Relaxed structures: P-4m2 AlInAs2(001) [zincblende (100)] on Fdd2 Sr3P4(110)

4 cells of AlInAs2(001) on 1 of Sr3P4(110), with [1-10] along [001]; the film is strained by −0.3% and −4.0% in the plane and +2.4% along its normal. The learned potential PET-MAD placed the film on the substrate, for up to three pairs of terminations. DFT then relaxed up to 6 Å on each side of the interface, with the rest of the substrate held and the rest of the film rigid, and the same atoms of each slab alone.

The interface (16 Al, 32 As, 16 In, 32 P and 24 Sr atoms), relaxed in r2SCAN+rVV10:
120
Lattice="5.837 0 0 0 11.2349 0 0 0 60.48" pbc="T T F"
P 1.218 2.711 7.704
Sr 0.048 0.093 8.482
Sr 1.423 5.525 8.516
P 1.481 8.572 9.255
P 2.832 10.353 9.289
P 5.675 3.039 9.375
Sr 2.848 2.288 10.204
Sr 4.361 8.088 10.462
P 2.929 5.511 11.067
P 1.447 7.202 11.108
P 5.812 1.627 11.213
Sr 0.012 4.585 12.102
Sr 1.481 10.211 12.115
P 1.431 1.933 12.889
P 4.322 9.467 13.169
Sr 4.386 1.211 13.883
Sr 2.927 6.787 13.933
P 4.368 4.193 14.886
P 5.782 5.913 14.866
P 2.909 9.78 14.861
Sr 1.438 3.446 15.763
Sr 5.815 9.064 15.763
P 4.368 2.7 16.64
P 5.782 0.98 16.659
P 2.909 8.348 16.665
Sr 2.927 0.106 17.593
Sr 4.386 5.682 17.643
P 4.322 8.661 18.357
P 1.404 4.935 18.681
Sr 0.008 2.255 19.444
Sr 1.467 7.914 19.394
P 2.863 1.381 20.378
P 5.828 5.248 20.373
P 1.45 10.896 20.398
Sr 2.897 4.532 21.274
Sr 4.356 10.149 21.274
P 5.828 3.816 22.176
P 2.863 7.682 22.171
P 1.45 9.403 22.151
Sr 0.008 6.809 23.104
Sr 1.467 1.15 23.155
P 1.395 4.138 23.896
P 4.326 0.451 24.046
Sr 2.962 8.959 24.932
Sr 4.361 3.373 24.965
P 2.937 0.716 25.8
P 4.346 6.393 25.972
P 0.002 8.054 25.985
Sr 0.067 11.149 26.512
Sr 1.383 5.533 26.727
P 2.88 10.537 27.573
P 4.224 4.965 27.739
P 5.644 3.254 27.902
Sr 4.394 7.994 28.777
Sr 2.678 2.116 28.898
P 4.523 11.087 28.907
In 5.422 4.351 30.358
As 1.077 6.275 31.24
In 5.069 10.401 31.235
As 1.193 0.711 31.566
As 3.646 3.021 31.628
As 3.486 8.488 31.69
Al 2.357 4.726 32.851
Al 5.288 7.343 32.915
Al 5.361 1.89 33.016
Al 2.323 10.26 33.018
As 3.867 0.424 34.348
As 0.964 3.322 34.346
As 3.83 6.003 34.344
As 0.864 8.807 34.338
In 2.373 1.822 35.973
In 5.291 4.63 35.973
In 2.373 7.439 35.973
In 5.291 10.248 35.973
As 0.912 0.418 37.609
As 3.831 3.227 37.609
As 0.912 6.036 37.609
As 3.831 8.845 37.609
Al 5.289 1.819 38.992
Al 2.37 4.628 38.992
Al 5.289 7.436 38.992
Al 2.37 10.245 38.992
As 3.829 0.416 40.374
As 0.91 3.224 40.374
As 3.829 6.033 40.374
As 0.91 8.842 40.374
In 2.373 1.822 42.011
In 5.291 4.63 42.011
In 2.373 7.439 42.011
In 5.291 10.248 42.011
As 0.912 0.418 43.647
As 3.831 3.227 43.647
As 0.912 6.036 43.647
As 3.831 8.845 43.647
Al 5.289 1.819 45.031
Al 2.37 4.628 45.031
Al 5.289 7.436 45.031
Al 2.37 10.245 45.031
As 3.829 0.416 46.412
As 0.91 3.224 46.412
As 3.829 6.033 46.412
As 0.91 8.842 46.412
In 2.373 1.822 48.05
In 5.291 4.63 48.05
In 2.373 7.439 48.05
In 5.291 10.248 48.05
As 0.923 0.434 49.682
As 3.825 3.208 49.68
As 0.923 6.051 49.682
As 3.825 8.825 49.68
Al 5.29 1.819 51.103
Al 2.373 4.625 51.081
Al 5.29 7.437 51.103
Al 2.373 10.242 51.081
As 4.126 0.098 52.548
As 0.615 3.543 52.547
As 4.126 5.715 52.548
As 0.615 9.16 52.547
In 2.363 1.814 52.789
In 2.363 7.431 52.789

The strained slab of P-4m2 AlInAs2(001) [zincblende (100)] alone (16 Al, 32 As and 16 In atoms), relaxed in r2SCAN+rVV10:
64
Lattice="5.837 0 0 0 11.2349 0 0 0 35.84" pbc="T T F"
In 5.277 4.619 7.058
In 5.278 10.237 7.058
As 1.185 0.715 7.395
As 3.532 2.907 7.396
As 1.185 6.332 7.394
As 3.533 8.524 7.396
Al 2.358 4.62 8.847
Al 2.359 10.237 8.847
Al 5.277 1.811 8.87
Al 5.277 7.428 8.87
As 3.825 0.391 10.258
As 0.895 3.228 10.258
As 3.825 6.008 10.258
As 0.895 8.846 10.258
In 2.36 1.809 11.888
In 5.278 4.618 11.888
In 2.36 7.426 11.888
In 5.278 10.235 11.888
As 0.899 0.406 13.524
As 3.818 3.215 13.524
As 0.899 6.023 13.524
As 3.818 8.832 13.524
Al 5.276 1.806 14.907
Al 2.357 4.615 14.907
Al 5.276 7.424 14.907
Al 2.357 10.232 14.907
As 3.816 0.403 16.289
As 0.897 3.212 16.289
As 3.816 6.02 16.289
As 0.897 8.829 16.289
In 2.36 1.809 17.926
In 5.278 4.618 17.926
In 2.36 7.426 17.926
In 5.278 10.235 17.926
As 0.899 0.406 19.562
As 3.818 3.215 19.562
As 0.899 6.023 19.562
As 3.818 8.832 19.562
Al 5.276 1.806 20.945
Al 2.357 4.615 20.945
Al 5.276 7.424 20.945
Al 2.357 10.232 20.945
As 3.816 0.403 22.327
As 0.897 3.212 22.327
As 3.816 6.02 22.327
As 0.897 8.829 22.327
In 2.36 1.809 23.965
In 5.278 4.618 23.965
In 2.36 7.426 23.965
In 5.278 10.235 23.965
As 0.91 0.421 25.597
As 3.812 3.195 25.595
As 0.91 6.038 25.597
As 3.812 8.813 25.595
Al 5.277 1.807 27.018
Al 2.36 4.612 26.996
Al 5.277 7.424 27.018
Al 2.36 10.229 26.996
As 4.113 0.085 28.463
As 0.602 3.53 28.462
As 4.113 5.702 28.463
As 0.602 9.147 28.462
In 2.35 1.801 28.704
In 2.35 7.418 28.704
